Relaxed structures: Pm-3m FeCo(110) on Pm-3m Ca3SnO(110)

3 cells of FeCo(110) on 1 of Ca3SnO(110), with [1-11] along [001]; the film is strained by −1.8% and −1.8% in the plane and +2.0% along its normal. The learned potential PET-MAD placed the film on the substrate, for up to three pairs of terminations. DFT then relaxed up to 6 Å on each side of the interface, with the rest of the substrate held and the rest of the film rigid, and the same atoms of each slab alone.

The interface (21 Ca, 18 Co, 18 Fe, 7 O and 7 Sn atoms), relaxed in r2SCAN+rVV10:
71
Lattice="4.8088 0 0 0 6.8006 0 0 0 50.4" pbc="T T F"
Ca 2.397 5.445 7.448
Ca 4.806 3.309 8.757
O 2.398 3.603 8.802
Sn 4.805 6.731 8.853
Ca 2.404 1.62 10.29
Ca 2.404 5.021 10.632
Ca 4.808 0.031 12.195
Sn 4.806 3.364 12.212
O 2.401 6.799 12.225
Ca 2.404 1.7 13.883
Ca 2.404 5.101 13.883
Sn 0 0 15.584
Ca 0 3.4 15.584
O 2.404 3.4 15.584
Ca 2.404 1.7 17.284
Ca 2.404 5.101 17.284
Ca 0 0 18.984
O 2.404 0 18.984
Sn 0 3.4 18.984
Ca 2.404 1.7 20.684
Ca 2.404 5.101 20.684
Sn 0 0 22.384
Ca 0 3.4 22.384
O 2.404 3.4 22.384
Ca 2.404 1.7 24.084
Ca 2.404 5.101 24.084
Sn 0.005 3.357 25.746
Ca 0.003 0.019 25.801
O 2.406 6.774 25.764
Ca 2.416 4.917 27.321
Ca 2.409 1.629 27.68
O 2.412 3.462 29.02
Sn 4.799 6.735 29.207
Ca 0.02 3.117 29.592
Ca 2.39 5.3 30.34
Fe 1.465 0.774 32.49
Fe 4.694 5.286 32.501
Co 3.871 0.759 32.578
Fe 3.08 3.04 32.595
Co 0.676 3.052 32.694
Co 2.267 5.281 32.855
Co 2.28 1.88 34.602
Fe 4.681 1.88 34.584
Co 3.887 4.154 34.636
Co 0.674 6.431 34.609
Fe 3.103 6.444 34.622
Fe 1.462 4.141 34.656
Fe 1.482 0.75 36.627
Co 3.888 0.757 36.64
Co 0.674 3.01 36.643
Fe 3.082 3.015 36.629
Co 2.286 5.289 36.644
Fe 4.69 5.288 36.634
Co 2.284 1.883 38.652
Fe 4.689 1.883 38.652
Fe 1.483 4.15 38.652
Co 3.887 4.15 38.652
Co 0.681 6.417 38.652
Fe 3.086 6.417 38.652
Fe 1.483 0.75 40.692
Co 3.887 0.75 40.692
Co 0.681 3.016 40.692
Fe 3.086 3.016 40.692
Co 2.284 5.283 40.692
Fe 4.689 5.283 40.692
Co 2.284 1.883 42.732
Fe 4.689 1.883 42.732
Fe 1.483 4.15 42.732
Co 3.887 4.15 42.732
Co 0.681 6.417 42.732
Fe 3.086 6.417 42.732

The strained slab of Pm-3m FeCo(110) alone (18 Co and 18 Fe atoms), relaxed in r2SCAN+rVV10:
36
Lattice="4.8088 0 0 0 6.8006 0 0 0 24" pbc="T T F"
Fe 0.925 0.622 6.953
Fe 2.528 2.889 6.953
Fe 4.131 5.155 6.953
Co 3.33 0.622 7.064
Co 0.124 2.888 7.064
Co 1.727 5.155 7.064
Co 1.727 1.755 8.993
Fe 4.131 1.755 8.98
Fe 0.925 4.022 8.98
Co 3.33 4.022 8.993
Co 0.124 6.289 8.993
Fe 2.528 6.289 8.98
Fe 0.925 0.622 11.005
Co 3.33 0.622 11.01
Co 0.124 2.888 11.01
Fe 2.528 2.888 11.005
Co 1.727 5.155 11.01
Fe 4.131 5.155 11.005
Co 1.727 1.755 13.02
Fe 4.131 1.755 13.02
Fe 0.925 4.022 13.02
Co 3.33 4.022 13.02
Co 0.124 6.289 13.02
Fe 2.528 6.289 13.02
Fe 0.925 0.622 15.06
Co 3.33 0.622 15.06
Co 0.124 2.888 15.06
Fe 2.528 2.888 15.06
Co 1.727 5.155 15.06
Fe 4.131 5.155 15.06
Co 1.727 1.755 17.099
Fe 4.131 1.755 17.099
Fe 0.925 4.022 17.099
Co 3.33 4.022 17.099
Co 0.124 6.289 17.099
Fe 2.528 6.289 17.099
